Relaxed structures from a DFT study of interstitial O in a stack of monoclinic HfO2(010) between Mo(110) electrodes with 5.6 more O per nm²

They can include metastable forms and reference structures, such as a clean host or a free molecule. Learned potentials proposed many of the starting structures, and made any amorphous part.

A periodic cell (Hf56Mo75O125), relaxed in HSE06:
256
Lattice="10.59 0 0 -1.6816 10.0883 0 -0.1836 -0.7258 30.254" pbc="T T T"
Mo 7.873 5.643 0.028
Mo 7.597 0.495 0.118
Mo 4.981 2.49 0.081
Mo 7.652 3.083 0.108
Mo -0.048 6.476 0.102
Mo 8.12 8.317 0.072
Mo 0.21 9.118 0.141
Mo -0.16 3.818 0.152
Mo 3.772 3.432 2.144
Mo 4.013 6.112 2.132
Mo 4.233 8.788 2.127
Mo 7.01 9.492 2.144
Mo 0.79 0.04 2.159
Mo 3.499 0.716 2.186
Mo 6.192 1.381 2.156
Mo 1.029 2.709 2.19
Mo 9.149 4.769 2.243
Mo 1.313 5.448 2.237
Mo 6.672 6.78 2.228
Mo -1.159 7.407 2.224
Mo 1.542 8.094 2.217
Mo 8.975 2.082 2.251
Mo 6.474 4.092 2.256
Mo 7.431 0.399 4.403
Mo 10.123 1.063 4.401
Mo 2.269 1.739 4.401
Mo 4.969 2.418 4.378
Mo 7.68 3.1 4.386
Mo -0.184 3.751 4.428
Mo 2.522 4.45 4.385
Mo 5.207 5.095 4.403
Mo 7.949 5.771 4.425
Mo 0.063 6.438 4.436
Mo 2.803 7.149 4.408
Mo 5.503 7.79 4.371
Mo 8.223 8.477 4.429
Mo 0.321 9.124 4.417
Mo 3.043 9.805 4.362
Mo 6.215 1.378 6.514
Mo 1.083 2.764 6.544
Mo 3.517 0.751 6.586
Mo 8.945 2.073 6.617
Mo 3.756 3.433 6.648
Mo 6.431 4.094 6.573
Mo 9.185 4.78 6.628
Mo 1.297 5.446 6.613
Mo 3.984 6.116 6.624
Mo 6.697 6.773 6.576
Mo 1.55 8.155 6.632
Mo 4.268 8.83 6.642
Mo 6.975 9.437 6.623
Mo 0.796 0.036 6.663
Mo -1.176 7.428 6.66
Mo 10.209 1.297 8.679
Mo 5.061 2.291 8.68
Mo 7.618 2.922 8.715
Mo 7.883 5.652 8.727
Mo 0.286 9.194 8.714
Mo 3.191 9.784 8.726
Mo 7.49 0.452 8.82
Mo 2.274 1.733 8.776
Mo -0.157 3.905 8.849
Mo 2.399 4.343 8.81
Mo 5.303 5.182 8.84
Mo 2.676 7.178 8.825
Mo 5.527 7.674 8.829
Mo 0.071 6.573 8.941
Mo 8.02 8.419 8.907
O 9.326 0.067 9.965
O 3.562 5.516 10.033
O -0.882 8.135 10.142
O 9.414 5.439 10.161
O 3.972 8.145 10.21
O 2.126 0.339 10.501
O -0.215 2.509 10.491
O 2.418 2.962 10.466
O 6.576 5.244 10.544
O 1.367 7.076 10.52
O 5.043 2.824 10.613
O 6.747 7.874 10.568
O 7.814 2.906 10.691
O 7.023 0.396 10.846
Hf 3.703 1.499 11.441
Hf 8.853 1.374 11.59
Hf 8.025 6.434 11.55
Hf 2.814 6.438 11.75
Hf 0.96 3.44 11.951
Hf 6.359 3.624 11.984
Hf 5.331 8.811 11.951
Hf 0.245 8.891 11.984
O 2.274 9.641 12.062
O 2.582 4.683 12.603
O 0.387 -0.098 12.742
O 7.953 4.818 12.726
O 8.531 -0.255 12.812
O 2.274 2.19 12.942
O -1.218 7.418 12.884
O -0.417 2.313 13.034
O 4.066 7.408 12.969
O 4.895 2.296 13.063
O 1.438 7.316 13.079
O 6.697 7.315 13.052
O 7.551 2.316 13.151
O 0.049 4.784 13.267
O 5.281 4.822 13.296
O 6.112 -0.261 13.509
O 0.706 9.642 13.922
Hf 8.061 8.714 13.977
Hf 3.677 3.677 14.106
Hf 9.009 3.687 14.135
Hf 2.652 8.902 14.084
Hf 1.108 1.098 14.409
Hf 0.137 6.472 14.517
Hf 5.408 6.482 14.541
Hf 6.263 1.427 14.601
O 9.929 0.292 15.164
O 3.692 5.414 15.179
O 9.033 5.42 15.221
O 4.535 0.418 15.32
O 2.42 2.756 15.517
O -0.246 2.786 15.647
O 7.72 2.806 15.63
O 1.556 7.814 15.65
O -1.088 7.857 15.609
O 6.844 7.85 15.565
O 5.053 2.864 15.674
O 4.2 7.841 15.669
O 7.244 0.365 16.035
O 1.071 5.374 15.966
O 6.359 5.408 15.995
O 1.795 0.452 16.246
Hf 8.994 1.397 16.654
Hf 2.788 6.466 16.686
Hf 8.082 6.485 16.67
Hf 3.593 1.446 16.762
Hf 1.041 3.644 17.072
Hf 6.36 3.689 17.136
Hf 0.2 8.715 17.128
Hf 5.503 8.721 17.117
O 3.621 -0.324 17.829
O 8.961 -0.333 17.782
O 2.793 4.707 17.767
O 8.075 4.749 17.798
O -0.37 2.271 18.182
O 4.919 2.3 18.205
O -1.223 7.339 18.16
O 4.069 7.338 18.197
O 2.262 2.321 18.291
O 7.577 2.294 18.261
O 1.429 7.321 18.28
O 6.714 7.339 18.25
O 6.284 -0.323 18.644
O 0.14 4.714 18.603
O 5.431 4.737 18.642
O 1.009 -0.361 18.719
Hf 3.69 3.705 19.294
Hf 8.996 3.678 19.265
Hf 2.851 8.72 19.295
Hf 8.154 8.726 19.291
Hf 0.985 1.404 19.734
Hf 6.29 1.417 19.724
Hf 0.147 6.439 19.722
Hf 5.434 6.473 19.724
O 4.552 0.363 20.418
O 9.832 0.37 20.406
O 3.694 5.428 20.402
O 8.995 5.41 20.385
O 2.427 2.799 20.805
O 7.716 2.808 20.774
O 1.577 7.853 20.798
O 6.869 7.857 20.781
O -0.228 2.801 20.862
O 5.068 2.802 20.865
O -1.068 7.827 20.874
O 4.224 7.841 20.897
O 7.199 0.374 21.249
O 1.064 5.407 21.237
O 6.351 5.424 21.233
O 1.898 0.379 21.275
Hf 3.644 1.41 21.894
Hf 8.934 1.43 21.889
Hf 2.79 6.471 21.911
Hf 8.088 6.467 21.88
Hf 1.067 3.655 22.324
Hf 6.353 3.684 22.306
Hf 0.223 8.712 22.329
Hf 5.504 8.726 22.339
O 8.928 -0.3 23.027
O 2.793 4.728 23.007
O 8.09 4.734 22.977
O 3.631 -0.308 23.051
O -0.357 2.273 23.391
O 4.918 2.286 23.384
O 7.569 2.299 23.431
O -1.22 7.349 23.402
O 1.426 7.336 23.449
O 4.061 7.348 23.445
O 6.716 7.34 23.446
O 2.28 2.291 23.5
O 6.256 -0.312 23.841
O 0.154 4.721 23.82
O 5.434 4.722 23.832
O 1.023 -0.324 23.877
Hf 3.697 3.676 24.479
Hf 8.998 3.69 24.456
Hf 2.863 8.764 24.532
Hf 8.176 8.753 24.472
Hf 6.269 1.442 24.914
Hf 0.159 6.428 24.913
Hf 5.449 6.444 24.932
Hf 1.026 1.387 24.993
O 9.011 5.416 25.592
O 9.954 0.312 25.709
O 3.734 5.353 25.65
O 4.613 0.356 25.759
O 7.684 2.859 25.911
O 1.604 7.79 25.948
O 6.931 7.864 25.931
O -0.267 2.8 26.016
O 5.077 2.813 26.036
O 2.382 2.857 26.025
O -1.019 7.831 26.136
O 4.26 7.756 26.215
O 7.293 0.341 26.297
O 6.405 5.471 26.43
O 2.097 0.348 26.505
O 1.032 5.404 26.462
Hf 8.884 1.509 27.061
Hf 2.79 6.356 27.135
Hf 8.142 6.49 27.128
Hf 3.686 1.661 27.17
Hf 0.311 8.64 27.449
Hf 5.685 8.755 27.391
Hf 6.419 3.733 27.528
Hf 0.887 3.603 27.593
O 8.063 4.84 28.263
O 8.697 -0.096 28.422
O 7.421 2.209 28.358
O -0.434 2.195 28.531
O 4.743 3.043 28.541
O 6.805 7.386 28.514
O 1.998 7.786 28.486
O 2.18 2.346 28.552
O 2.168 4.928 28.556
O -0.876 7.213 28.736
O 3.926 0.487 28.906
O 4.228 6.048 28.885
O 1.142 -0.282 28.967
O 4.521 8.781 29.08
Mo 9.939 0.396 30.076
Mo 2.16 1.011 30.214
Mo 2.167 3.663 30.239
Mo 5.026 4.478 30.199
Mo 2.491 6.345 30.169
Mo 5.417 7.067 30.192
Mo 2.685 8.993 30.215

A periodic cell (Hf56Mo75O125), relaxed in HSE06:
256
Lattice="10.59 0 0 -1.6816 10.0883 0 -0.1836 -0.7258 30.254" pbc="T T T"
Mo 7.872 5.646 0.026
Mo 7.599 0.498 0.113
Mo 4.981 2.496 0.08
Mo 7.649 3.085 0.107
Mo -0.049 6.48 0.102
Mo 8.12 8.317 0.069
Mo 0.214 9.122 0.14
Mo -0.165 3.819 0.153
Mo 3.768 3.439 2.143
Mo 4.011 6.117 2.131
Mo 4.23 8.794 2.125
Mo 7.008 9.498 2.142
Mo 0.789 0.046 2.155
Mo 3.498 0.724 2.184
Mo 6.189 1.389 2.155
Mo 1.027 2.717 2.186
Mo 9.146 4.775 2.241
Mo 1.312 5.455 2.234
Mo 6.668 6.785 2.226
Mo -1.16 7.412 2.22
Mo 1.541 8.099 2.216
Mo 8.973 2.088 2.251
Mo 6.471 4.1 2.253
Mo 7.424 0.406 4.4
Mo 10.12 1.074 4.396
Mo 2.271 1.75 4.4
Mo 4.967 2.426 4.372
Mo 7.675 3.109 4.385
Mo -0.182 3.762 4.426
Mo 2.523 4.458 4.381
Mo 5.201 5.103 4.405
Mo 7.945 5.779 4.425
Mo 0.061 6.444 4.433
Mo 2.8 7.154 4.407
Mo 5.5 7.798 4.366
Mo 8.216 8.484 4.425
Mo 0.318 9.132 4.41
Mo 3.042 9.813 4.356
Mo 6.206 1.385 6.51
Mo 1.082 2.781 6.544
Mo 0.793 0.049 6.647
Mo 3.513 0.77 6.574
Mo 8.941 2.08 6.605
Mo 6.422 4.098 6.573
Mo 9.18 4.792 6.626
Mo 1.296 5.462 6.617
Mo 3.978 6.128 6.626
Mo 6.686 6.779 6.574
Mo 1.553 8.168 6.624
Mo 4.256 8.836 6.638
Mo 6.968 9.448 6.612
Mo 3.75 3.447 6.659
Mo -1.179 7.439 6.655
Mo 10.211 1.309 8.659
Mo 5.061 2.293 8.701
Mo 7.597 2.93 8.701
Mo 7.871 5.668 8.724
Mo 0.29 9.214 8.682
Mo 3.193 9.779 8.726
Mo 7.504 0.463 8.817
Mo 2.279 1.734 8.776
Mo -0.16 3.922 8.834
Mo 2.41 4.369 8.818
Mo 2.657 7.187 8.849
Mo 5.515 7.692 8.823
Mo 5.29 5.194 8.856
Mo 0.093 6.567 8.925
Mo 7.989 8.428 8.886
O 9.356 0.078 9.954
O 9.403 5.463 10.145
O 3.551 5.562 10.071
O -0.875 8.153 10.093
O 3.955 8.24 10.182
O 2.117 0.318 10.515
O -0.231 2.548 10.471
O 2.415 2.963 10.465
O 6.543 5.243 10.544
O 5.012 2.788 10.629
O 1.36 7.094 10.611
O 6.743 7.866 10.558
O 7.78 2.961 10.672
O 7.064 0.409 10.872
Hf 8.836 1.442 11.535
Hf 3.657 1.492 11.509
Hf 7.993 6.407 11.579
Hf 2.85 6.459 11.823
Hf 0.312 8.695 11.815
Hf 0.965 3.463 11.94
Hf 6.335 3.593 12
Hf 5.449 8.824 11.983
O 2.12 9.657 12.245
O 2.569 4.721 12.64
O 8.804 -0.277 12.699
O 7.936 4.794 12.746
O -1.196 7.364 12.8
O 2.283 2.268 12.948
O 4.159 7.427 12.936
O -0.363 2.259 12.998
O 4.937 2.28 13.064
O 7.604 2.301 13.143
O 6.75 7.329 13.071
O 1.46 7.422 13.177
O -0.676 9.748 13.244
O 0.047 4.779 13.263
O 5.267 4.819 13.27
O 6.169 -0.22 13.499
Hf 8.186 8.711 14.047
Hf 3.702 3.647 14.128
Hf 9.038 3.67 14.129
Hf 2.729 9.052 14.261
Hf 0.164 6.448 14.542
Hf 5.446 6.459 14.537
O 3.209 0.537 14.614
Hf 1.197 1.243 14.563
Hf 6.372 1.423 14.675
O 10.007 0.317 15.148
O 3.718 5.388 15.191
O 9.051 5.4 15.226
O -0.171 2.794 15.626
O 2.431 2.834 15.59
O 5.079 2.796 15.625
O 7.774 2.805 15.647
O -1.05 7.834 15.601
O 4.253 7.774 15.639
O 6.9 7.827 15.558
O 1.567 7.889 15.686
O 5.169 0.152 15.877
O 7.563 0.313 15.876
O 1.093 5.398 15.977
O 6.38 5.365 15.978
O 1.631 0.467 16.413
Hf 3.628 1.278 16.626
Hf 9.104 1.387 16.65
Hf 2.806 6.472 16.684
Hf 8.068 6.461 16.682
Hf 1.1 3.649 17.12
Hf 5.482 8.801 17.061
Hf 6.363 3.661 17.152
Hf 0.162 8.698 17.198
O 8.981 -0.319 17.803
O 2.793 4.737 17.796
O 8.057 4.742 17.823
O 3.546 -0.338 17.891
O -0.322 2.287 18.202
O 4.94 2.29 18.166
O -1.253 7.33 18.17
O 4.042 7.351 18.188
O 6.673 7.362 18.22
O 2.299 2.314 18.307
O 7.6 2.279 18.257
O 1.413 7.302 18.299
O 6.289 -0.32 18.634
O 0.132 4.727 18.611
O 5.428 4.735 18.621
O 1.008 -0.409 18.812
Hf 3.706 3.665 19.272
Hf 9.005 3.671 19.272
Hf 2.842 8.711 19.301
Hf 8.126 8.726 19.308
Hf 1.006 1.398 19.737
Hf 6.291 1.415 19.707
Hf 0.141 6.433 19.741
Hf 5.42 6.474 19.7
O 4.56 0.357 20.423
O 9.824 0.376 20.415
O 3.697 5.413 20.398
O 8.993 5.397 20.4
O 2.435 2.792 20.817
O 7.717 2.806 20.776
O 1.574 7.849 20.812
O 6.855 7.849 20.782
O -0.221 2.797 20.87
O 5.072 2.796 20.853
O -1.079 7.812 20.899
O 4.219 7.835 20.894
O 7.195 0.372 21.249
O 1.066 5.399 21.245
O 6.347 5.42 21.22
O 1.899 0.378 21.299
Hf 3.649 1.401 21.893
Hf 8.932 1.427 21.888
Hf 2.796 6.455 21.899
Hf 8.078 6.461 21.882
Hf 1.07 3.645 22.325
Hf 6.35 3.683 22.295
Hf 0.221 8.705 22.335
Hf 5.497 8.725 22.333
O 8.923 -0.304 23.029
O 2.792 4.724 23.013
O 8.081 4.732 22.982
O 3.631 -0.313 23.059
O -0.359 2.265 23.399
O 4.918 2.285 23.382
O 7.565 2.298 23.433
O -1.226 7.342 23.418
O 4.058 7.343 23.445
O 6.71 7.338 23.447
O 2.28 2.287 23.512
O 1.424 7.331 23.457
O 6.253 -0.317 23.845
O 0.149 4.715 23.823
O 5.43 4.72 23.83
O 1.019 -0.331 23.887
Hf 3.695 3.673 24.478
Hf 8.993 3.686 24.453
Hf 2.859 8.758 24.529
Hf 8.169 8.752 24.47
Hf 6.266 1.439 24.909
Hf 0.153 6.424 24.908
Hf 5.442 6.442 24.924
Hf 1.02 1.384 24.989
O 9.006 5.41 25.596
O 9.948 0.308 25.715
O 3.73 5.349 25.654
O 4.609 0.354 25.762
O 7.681 2.857 25.913
O 6.926 7.861 25.932
O -0.271 2.798 26.019
O 5.075 2.81 26.036
O 2.377 2.858 26.034
O 1.6 7.789 25.954
O -1.025 7.825 26.146
O 4.256 7.753 26.218
O 7.289 0.342 26.301
O 6.399 5.469 26.43
O 2.094 0.348 26.51
O 1.028 5.402 26.464
Hf 8.881 1.508 27.061
Hf 2.786 6.357 27.131
Hf 8.135 6.484 27.122
Hf 3.684 1.657 27.167
Hf 0.307 8.64 27.444
Hf 5.68 8.754 27.386
Hf 6.415 3.73 27.521
Hf 0.89 3.6 27.582
O 8.057 4.839 28.265
O 8.691 -0.096 28.428
O 7.418 2.212 28.361
O -0.435 2.196 28.533
O 4.741 3.045 28.541
O 6.803 7.386 28.515
O 1.991 7.787 28.494
O 2.179 2.35 28.559
O 2.163 4.932 28.558
O -0.878 7.214 28.752
O 3.924 0.492 28.91
O 4.225 6.05 28.885
O 1.142 -0.281 28.968
O 4.519 8.783 29.081
Mo 9.938 0.399 30.075
Mo 2.16 1.014 30.213
Mo 2.165 3.671 30.238
Mo 5.022 4.482 30.199
Mo 2.49 6.348 30.167
Mo 5.416 7.07 30.19
Mo 2.685 8.998 30.216

A periodic cell (Hf56Mo75O125), relaxed in HSE06:
256
Lattice="10.59 0 0 -1.6816 10.0883 0 -0.1836 -0.7258 30.254" pbc="T T T"
Mo 7.872 5.644 0.025
Mo 7.599 0.498 0.112
Mo 4.983 2.494 0.077
Mo 7.65 3.085 0.105
Mo -0.049 6.479 0.097
Mo 8.123 8.319 0.068
Mo 0.217 9.121 0.136
Mo -0.162 3.821 0.151
Mo 3.767 3.438 2.139
Mo 4.01 6.116 2.128
Mo 4.231 8.793 2.121
Mo 7.008 9.498 2.14
Mo 0.79 0.045 2.151
Mo 3.498 0.724 2.183
Mo 6.189 1.387 2.154
Mo 8.973 2.087 2.248
Mo 1.026 2.717 2.185
Mo 9.147 4.775 2.24
Mo 1.311 5.453 2.233
Mo 6.669 6.785 2.223
Mo -1.161 7.412 2.218
Mo 1.54 8.097 2.214
Mo 6.471 4.098 2.252
Mo 7.421 0.405 4.395
Mo 10.118 1.074 4.396
Mo 2.268 1.747 4.395
Mo 4.963 2.426 4.371
Mo 7.673 3.109 4.383
Mo -0.184 3.761 4.424
Mo 2.519 4.456 4.38
Mo 5.199 5.101 4.398
Mo 7.942 5.776 4.422
Mo 0.059 6.443 4.434
Mo 2.798 7.152 4.402
Mo 5.496 7.795 4.364
Mo 8.216 8.483 4.421
Mo 0.316 9.131 4.408
Mo 3.038 9.811 4.355
Mo 6.2 1.386 6.507
Mo 1.079 2.784 6.547
Mo 0.79 0.048 6.645
Mo 3.51 0.77 6.571
Mo 8.937 2.079 6.601
Mo 3.745 3.444 6.649
Mo 6.415 4.094 6.57
Mo 9.173 4.789 6.629
Mo 1.292 5.462 6.617
Mo 3.968 6.122 6.625
Mo 6.68 6.776 6.565
Mo 1.549 8.166 6.625
Mo 4.25 8.836 6.633
Mo 6.963 9.444 6.607
Mo -1.184 7.435 6.651
Mo 10.208 1.305 8.654
Mo 5.042 2.303 8.7
Mo 7.587 2.928 8.701
Mo 7.862 5.667 8.715
Mo 0.287 9.208 8.672
Mo 3.192 9.781 8.723
Mo 7.491 0.46 8.797
Mo 2.283 1.735 8.777
Mo -0.148 3.912 8.842
Mo 2.396 4.346 8.834
Mo 5.27 5.198 8.847
Mo 2.656 7.19 8.849
Mo 5.504 7.684 8.821
Mo 0.08 6.572 8.924
Mo 7.985 8.417 8.876
O 9.33 0.072 9.927
O 3.54 5.546 10.078
O 9.382 5.465 10.139
O -0.879 8.167 10.08
O 3.94 8.228 10.21
O 2.204 0.265 10.521
O -0.238 2.536 10.478
O 2.405 2.928 10.511
O 6.511 5.221 10.538
O 6.724 7.844 10.536
O 1.363 7.121 10.595
O 5.006 2.754 10.654
O 7.759 2.959 10.663
O 7.018 0.406 10.846
Hf 8.812 1.425 11.515
Hf 3.635 1.496 11.539
Hf 7.96 6.38 11.568
Hf 2.813 6.428 11.824
Hf 0.264 8.683 11.855
Hf 0.959 3.412 11.979
Hf 6.317 3.584 12.006
Hf 5.388 8.811 11.953
O 2.009 9.742 12.493
O 7.1 9.751 12.574
O 2.56 4.685 12.66
O 7.913 4.781 12.748
O -1.236 7.356 12.747
O -0.394 2.24 12.991
O 2.279 2.209 13.036
O 4.075 7.422 12.972
O 4.913 2.265 13.116
O 7.593 2.287 13.118
O 6.692 7.303 13.061
O 1.401 7.385 13.145
O -0.777 9.763 13.195
O 0.04 4.757 13.256
O 5.247 4.82 13.279
O 6.209 -0.267 13.519
Hf 8.118 8.682 13.979
Hf 9.025 3.649 14.139
Hf 3.699 3.665 14.142
Hf 2.695 8.98 14.318
Hf 1.04 1.191 14.616
Hf 0.17 6.407 14.562
Hf 5.416 6.47 14.559
Hf 6.43 1.413 14.668
O 9.718 0.372 14.914
O 2.67 0.033 15.2
O 3.718 5.39 15.218
O 9.05 5.404 15.218
O -1.068 7.869 15.512
O 4.987 0.324 15.609
O 2.457 2.714 15.608
O -0.175 2.823 15.601
O 7.799 2.797 15.645
O 6.876 7.84 15.561
O 5.107 2.845 15.655
O 1.573 7.739 15.662
O 4.22 7.825 15.676
O 1.103 5.316 15.972
O 6.386 5.388 15.983
O 7.431 0.351 16.073
O 0.811 0.598 16.606
Hf 9.207 1.287 16.677
Hf 3.708 1.437 16.695
Hf 2.787 6.45 16.735
Hf 8.097 6.481 16.672
Hf 0.121 8.937 17.001
Hf 1.08 3.613 17.136
Hf 5.536 8.731 17.131
Hf 6.42 3.675 17.151
O 9.009 -0.378 17.839
O 3.531 -0.273 17.79
O 2.796 4.695 17.807
O 8.095 4.759 17.805
O -1.209 7.37 18.099
O -0.331 2.327 18.244
O 4.968 2.296 18.174
O 4.076 7.342 18.206
O 2.331 2.282 18.304
O 7.613 2.302 18.297
O 1.458 7.339 18.277
O 6.721 7.318 18.25
O 6.256 -0.314 18.612
O 0.156 4.744 18.606
O 5.452 4.728 18.637
O 1.108 -0.451 18.873
Hf 3.726 3.678 19.299
Hf 9.013 3.688 19.284
Hf 2.816 8.732 19.259
Hf 8.203 8.694 19.333
Hf 1.021 1.38 19.736
Hf 6.315 1.412 19.715
Hf 0.168 6.479 19.685
Hf 5.44 6.468 19.721
O 4.534 0.374 20.39
O 9.848 0.37 20.408
O 3.715 5.413 20.407
O 9.002 5.434 20.376
O 2.448 2.8 20.812
O 7.736 2.811 20.8
O 6.876 7.848 20.792
O 1.584 7.874 20.799
O -0.211 2.802 20.881
O 5.094 2.791 20.856
O -1.058 7.814 20.903
O 4.222 7.848 20.885
O 7.209 0.368 21.241
O 1.076 5.422 21.222
O 6.361 5.419 21.238
O 1.894 0.403 21.336
Hf 3.658 1.405 21.895
Hf 8.955 1.429 21.888
Hf 2.798 6.474 21.89
Hf 8.1 6.457 21.886
Hf 1.081 3.667 22.311
Hf 6.368 3.678 22.303
Hf 0.235 8.712 22.337
Hf 5.51 8.721 22.33
O 8.938 -0.304 23.025
O 2.805 4.738 23.005
O 8.101 4.729 22.983
O 3.652 -0.311 23.052
O -0.344 2.267 23.404
O 4.93 2.288 23.382
O 7.582 2.293 23.44
O -1.214 7.346 23.419
O 4.071 7.346 23.441
O 2.292 2.301 23.508
O 1.437 7.336 23.454
O 6.721 7.34 23.453
O 6.268 -0.315 23.843
O 0.161 4.721 23.82
O 5.444 4.72 23.837
O 1.036 -0.332 23.898
Hf 3.702 3.682 24.472
Hf 9.007 3.684 24.456
Hf 2.874 8.759 24.529
Hf 8.179 8.755 24.472
Hf 6.275 1.44 24.909
Hf 0.162 6.428 24.907
Hf 5.453 6.444 24.923
Hf 1.029 1.393 24.982
O 9.015 5.412 25.596
O 9.955 0.314 25.713
O 3.735 5.354 25.651
O 4.618 0.356 25.76
O 7.688 2.86 25.916
O 6.935 7.865 25.935
O -0.264 2.802 26.021
O 5.082 2.813 26.035
O 2.384 2.862 26.032
O 1.608 7.792 25.951
O -1.017 7.827 26.147
O 4.263 7.756 26.216
O 7.296 0.343 26.303
O 6.406 5.473 26.431
O 2.102 0.352 26.509
O 1.035 5.405 26.464
Hf 8.888 1.508 27.061
Hf 2.792 6.359 27.13
Hf 8.142 6.486 27.123
Hf 3.689 1.66 27.163
Hf 0.314 8.646 27.44
Hf 5.686 8.755 27.386
Hf 6.421 3.731 27.518
Hf 0.896 3.602 27.582
O 8.063 4.84 28.265
O 8.695 -0.095 28.428
O 7.423 2.212 28.362
O -0.429 2.196 28.534
O 4.746 3.046 28.54
O 6.806 7.387 28.516
O 1.993 7.788 28.493
O 2.183 2.35 28.558
O 2.169 4.932 28.557
O -0.876 7.213 28.754
O 3.926 0.492 28.907
O 4.228 6.051 28.885
O 1.143 -0.281 28.966
O 4.522 8.783 29.079
Mo 9.941 0.398 30.075
Mo 2.165 1.012 30.209
Mo 2.168 3.671 30.237
Mo 5.026 4.482 30.196
Mo 2.489 6.348 30.165
Mo 5.418 7.07 30.189
Mo 2.685 8.998 30.214
